Relaxed structures from a DFT study of CH3C(CH)N adsorbed on Al-terminated Al3Ta(110)

They can include metastable forms and reference structures, such as a clean host or a free molecule. Learned potentials proposed many of the starting structures, and made any amorphous part.

A slab (Al66C3H4NTa18), relaxed in rev-vdW-DF2 with the first 48 atoms held:
92
Lattice="10.8783 0 0 -2.7196 12.8247 0 0 0 25" pbc="T T F"
Al 1.36 2.138 6
Al 4.079 2.138 6
Al 6.799 2.138 6
Al 9.518 2.138 6
Al -1.36 6.412 6
Al 1.36 6.412 6
Al 4.079 6.412 6
Al 6.799 6.412 6
Al -1.36 10.687 6
Al 1.36 10.687 6
Al 4.079 10.687 6
Al 6.799 10.687 6
Al 0 0 7.36
Ta 2.72 0 7.36
Al 5.439 0 7.36
Ta 8.159 0 7.36
Ta 0 4.275 7.36
Al 2.72 4.275 7.36
Ta 5.439 4.275 7.36
Al 8.159 4.275 7.36
Al 0 8.55 7.36
Ta 2.72 8.55 7.36
Al 5.439 8.55 7.36
Ta 8.159 8.55 7.36
Al 1.36 2.138 8.72
Al 4.079 2.138 8.72
Al 6.799 2.138 8.72
Al 9.518 2.138 8.72
Al -1.36 6.412 8.72
Al 1.36 6.412 8.72
Al 4.079 6.412 8.72
Al 6.799 6.412 8.72
Al -1.36 10.687 8.72
Al 1.36 10.687 8.72
Al 4.079 10.687 8.72
Al 6.799 10.687 8.72
Ta 0 0 10.079
Al 2.72 0 10.079
Ta 5.439 0 10.079
Al 8.159 0 10.079
Al 0 4.275 10.079
Ta 2.72 4.275 10.079
Al 5.439 4.275 10.079
Ta 8.159 4.275 10.079
Ta 0 8.55 10.079
Al 2.72 8.55 10.079
Ta 5.439 8.55 10.079
Al 8.159 8.55 10.079
Al 1.363 2.131 11.415
Al 4.085 2.139 11.425
Al 6.793 2.139 11.424
Al 9.515 2.131 11.415
Al -1.363 6.421 11.411
Al 1.364 6.42 11.411
Al 4.091 6.404 11.438
Al 6.788 6.405 11.44
Al -1.359 10.688 11.419
Al 1.361 10.688 11.419
Al 4.08 10.685 11.42
Al 6.798 10.684 11.419
Ta 5.44 4.228 12.679
Ta 0 4.285 12.763
Ta 2.726 8.536 12.807
Ta 8.153 8.537 12.801
Ta 0.002 12.823 12.807
Ta 5.44 12.813 12.814
Al 2.707 4.298 12.937
Al 8.172 4.299 12.939
Al 0.002 0.003 13.024
Al 5.439 0.037 13.026
Al 0.001 8.549 13.007
Al 5.439 8.496 13.008
Al 1.346 2.171 14.053
Al 4.022 2.197 14.079
Al 6.859 2.191 14.078
Al 9.536 2.168 14.053
Al -1.353 6.414 14.051
Al 1.349 6.412 14.051
Al -1.358 10.68 14.051
Al 1.37 10.678 14.058
Al 4.073 10.673 14.061
Al 6.795 10.676 14.056
Al 4.081 6.332 14.161
Al 6.798 6.334 14.161
N 5.445 3.374 14.785
C 5.434 5.671 15.646
C 5.453 4.266 15.831
H 5.438 6.229 16.595
C 5.516 3.666 17.213
H 4.764 2.869 17.32
H 6.503 3.195 17.364
H 5.364 4.415 17.999

A slab (Al66C3H4NTa18), relaxed in rev-vdW-DF2 with the first 48 atoms held:
92
Lattice="10.8783 0 0 -2.7196 12.8247 0 0 0 25" pbc="T T F"
Al 1.36 2.138 6
Al 4.079 2.138 6
Al 6.799 2.138 6
Al 9.518 2.138 6
Al -1.36 6.412 6
Al 1.36 6.412 6
Al 4.079 6.412 6
Al 6.799 6.412 6
Al -1.36 10.687 6
Al 1.36 10.687 6
Al 4.079 10.687 6
Al 6.799 10.687 6
Al 0 0 7.36
Ta 2.72 0 7.36
Al 5.439 0 7.36
Ta 8.159 0 7.36
Ta 0 4.275 7.36
Al 2.72 4.275 7.36
Ta 5.439 4.275 7.36
Al 8.159 4.275 7.36
Al 0 8.55 7.36
Ta 2.72 8.55 7.36
Al 5.439 8.55 7.36
Ta 8.159 8.55 7.36
Al 1.36 2.138 8.72
Al 4.079 2.138 8.72
Al 6.799 2.138 8.72
Al 9.518 2.138 8.72
Al -1.36 6.412 8.72
Al 1.36 6.412 8.72
Al 4.079 6.412 8.72
Al 6.799 6.412 8.72
Al -1.36 10.687 8.72
Al 1.36 10.687 8.72
Al 4.079 10.687 8.72
Al 6.799 10.687 8.72
Ta 0 0 10.079
Al 2.72 0 10.079
Ta 5.439 0 10.079
Al 8.159 0 10.079
Al 0 4.275 10.079
Ta 2.72 4.275 10.079
Al 5.439 4.275 10.079
Ta 8.159 4.275 10.079
Ta 0 8.55 10.079
Al 2.72 8.55 10.079
Ta 5.439 8.55 10.079
Al 8.159 8.55 10.079
Al 1.359 2.134 11.41
Al 4.08 2.136 11.41
Al 6.807 2.153 11.446
Al 9.511 2.151 11.446
Al -1.354 6.394 11.441
Al 1.363 6.414 11.413
Al 4.077 6.415 11.412
Al 6.793 6.396 11.444
Al -1.36 10.685 11.412
Al 1.362 10.691 11.408
Al 4.079 10.699 11.413
Al 6.799 10.693 11.416
Ta 0.051 4.268 12.729
Ta 5.388 4.265 12.729
Ta 8.159 0.012 12.774
Ta 8.161 8.534 12.787
Ta 2.719 8.562 12.8
Ta 0.001 12.815 12.799
Al 5.453 0.035 13.025
Al 10.867 0.031 13.024
Al 2.719 4.277 13.002
Al 8.159 4.338 12.973
Al 0.004 8.563 12.99
Al 5.437 8.565 13
Al 1.37 2.163 14.049
Al 4.065 2.163 14.049
Al -1.377 10.684 14.047
Al 1.365 10.695 14.046
Al -1.333 6.427 14.14
Al 1.376 6.387 14.051
Al 4.07 6.385 14.052
Al 6.77 6.417 14.14
Al 4.095 10.706 14.051
Al 6.798 10.695 14.052
Al 6.804 2.227 14.159
Al 9.514 2.224 14.156
N 8.165 5.289 14.889
C 8.156 2.958 15.597
C 8.173 4.338 15.871
H 8.163 2.327 16.502
C 8.22 4.855 17.284
H 9.147 5.436 17.436
H 7.38 5.546 17.463
H 8.184 4.044 18.023
